Relaxed surfaces of Nd7SeTe2S2B8C8 (P1)

Miller indices refer to the conventional cell with roughly a = 5.4 Å, b = 5.4 Å, c = 29.1 Å, alpha = 87.3°, beta = 87.3°, gamma = 89.8°. A slab's termination, or an adsorbate's site, needn't be the most stable one. Unless it was free, the lattice is the bulk crystal's, which may come from another functional.

A (001) slab (16 B, 16 C, 14 Nd, 4 S, 2 Se and 4 Te atoms), relaxed in r2SCAN+rVV10 with the first 38 atoms held:
56
Lattice="5.4236 0 0 -0.0138 5.4234 0 0 0 41.9652" pbc="T T F"
Nd 0 0 13.236
Nd 2.705 2.712 13.236
B 3.459 0.749 15.095
C 1.839 0.871 15.081
C 4.548 1.841 15.081
B 0.744 1.962 15.095
B 4.666 3.461 15.095
C 0.862 3.582 15.081
C 3.571 4.552 15.081
B 1.951 4.675 15.095
Nd 0 0 17.255
Nd 2.705 2.712 17.254
S 2.712 0 18.146
S -0.007 2.712 18.146
S 0 0 20.205
S 2.705 2.711 20.204
Nd 2.712 0 21.109
Nd -0.007 2.712 21.108
B 0.746 0.748 23.256
C 4.55 0.871 23.268
C 1.836 1.841 23.27
B 3.455 1.963 23.257
B 1.954 3.46 23.257
C 3.573 3.582 23.27
C 0.859 4.552 23.267
B 4.664 4.676 23.256
Nd 2.712 0 25.113
Nd -0.007 2.712 25.114
B 0.743 0.746 27.049
C 1.837 1.842 27.029
B 3.453 1.966 27.02
B 1.956 3.458 27.02
C 3.573 3.582 27.029
B 4.666 4.678 27.049
C 4.55 0.871 27.062
C 0.859 4.552 27.061
Nd 2.712 0 28.939
Nd -0.007 2.712 28.939
Te 2.712 0 7.735
Te -0.007 2.712 7.735
Nd 0 0 9.272
Nd 2.705 2.712 9.272
B 3.458 0.748 11.338
C 1.837 0.872 11.344
C 4.547 1.84 11.345
B 0.744 1.963 11.339
B 4.666 3.461 11.339
C 0.863 3.584 11.345
C 3.572 4.551 11.344
B 1.952 4.675 11.338
Te 0 0 30.672
Te 2.705 2.712 30.665
Nd 1.352 1.356 33.236
Nd 4.057 4.068 33.236
Se 4.064 1.357 34.276
Se 1.346 4.067 34.276
